Relaxed structures from a DFT study of the etch step (*O)2SiF2 + COF2(g) → (*O)SiF3 + *OCOF (COF2 breaking the Si-O back bond) on amorphous SiO2 with 4.1 F per nm²

They can include metastable forms, forms that only their symmetry keeps from distorting, and reference structures, such as a clean host or a free molecule. Many lattices were held, and may come from another functional. Learned potentials proposed many of the starting structures, and made any amorphous part.

A slab (1 C, 8 F, 6 H, 55 O and 29 Si atoms), relaxed in r2SCAN+rVV10 with the first 34 atoms held:
99
Lattice="12.0481 0 0 -0.1842 12.0409 0 0 0 25" pbc="T T F"
H 6.495 8.504 6
H 1.397 2.37 6.221
H 5.891 4.253 6.189
H 11.44 11.547 6.236
O 0.269 11.59 6.618
O 0.771 2.226 6.933
O 8.161 3.645 7.092
H 10.634 4.226 7.212
Si 6.606 3.958 7.436
Si 6.571 8.685 7.449
Si 0.771 0.764 7.654
O 7.192 10.182 7.744
H 2.94 4.14 7.884
Si 9.444 3.98 8.027
O 5.941 2.668 8.148
O 7.549 7.546 8.092
O 5.076 8.57 8.086
O 2.237 0.405 8.21
O 6.488 5.182 8.481
O 9.145 0.083 8.704
O 11.695 0.874 8.784
O 9.067 5.368 8.81
O 3.884 10.753 8.875
O 9.703 2.679 8.951
Si 7.654 6.183 8.968
Si 7.948 10.878 9
Si 3.326 0.06 9.346
Si 10.2 1.178 9.301
Si 4.285 9.267 9.312
O 8.806 9.659 9.647
O 2.968 8.441 9.835
O 6.863 11.426 10.101
O 5.329 9.28 10.562
O 2.308 11.819 10.685
Si 3.016 4.302 9.332
O 3.008 5.897 9.469
O 4.472 1.165 9.66
Si 5.361 2.517 9.666
O 4.388 3.753 9.987
O 1.812 3.599 10.162
O 7.289 6.454 10.515
Si 2.838 7.026 10.582
O 6.531 2.62 10.804
O 10.344 1.081 10.902
Si 9.188 9.465 11.223
O 1.386 6.796 11.278
O 11.725 3.273 11.53
O 10.679 9.964 11.522
O 4.117 7.045 11.592
O 9.055 3.184 11.727
Si 1.292 3.322 11.674
O 8.99 7.943 11.735
Si 7.11 11.493 11.707
Si 10.457 2.358 11.902
Si 7.62 7.111 11.939
Si 4.95 8.41 11.922
Si 7.628 2.444 11.983
Si 1.998 0.287 12.137
O 7.961 0.868 12.068
O 8.159 10.348 12.097
O 1.937 1.921 12.218
O 0.326 11.774 12.356
O 6.4 8.005 12.511
O 1.646 4.59 12.653
O 5.845 11.363 12.713
Si 1.151 6.144 12.754
Si 11.42 10.572 12.826
O 3.984 9.286 12.866
O 7.92 5.946 13.064
O 2.752 11.637 13.268
O 10.706 1.833 13.4
O 11.678 6.199 13.367
O 0.218 9.329 13.421
O 7.2 2.842 13.501
O 1.959 7.195 13.705
O 5.854 5.51 13.904
O 10.356 11.242 13.867
C 7.033 5.564 13.982
Si 3.372 10.305 13.966
Si 1.193 8.468 14.4
Si 5.904 11.419 14.355
Si 10.279 0.694 14.459
Si 7.412 1.922 14.836
F 7.156 10.595 14.829
O 6.184 0.882 14.896
O 8.761 1.032 14.873
Si 11.231 6.634 14.879
O 9.757 7.28 14.891
O 2.309 9.512 14.9
O 4.567 10.766 14.938
F 7.709 5.216 15.08
F 7.328 7.953 15.378
O 0.215 7.749 15.48
F 11.185 0.845 15.732
F 11.246 5.359 15.793
Si 8.775 7.936 15.978
F 7.364 2.837 16.1
F 9.225 9.398 16.309
F 8.766 7.113 17.307
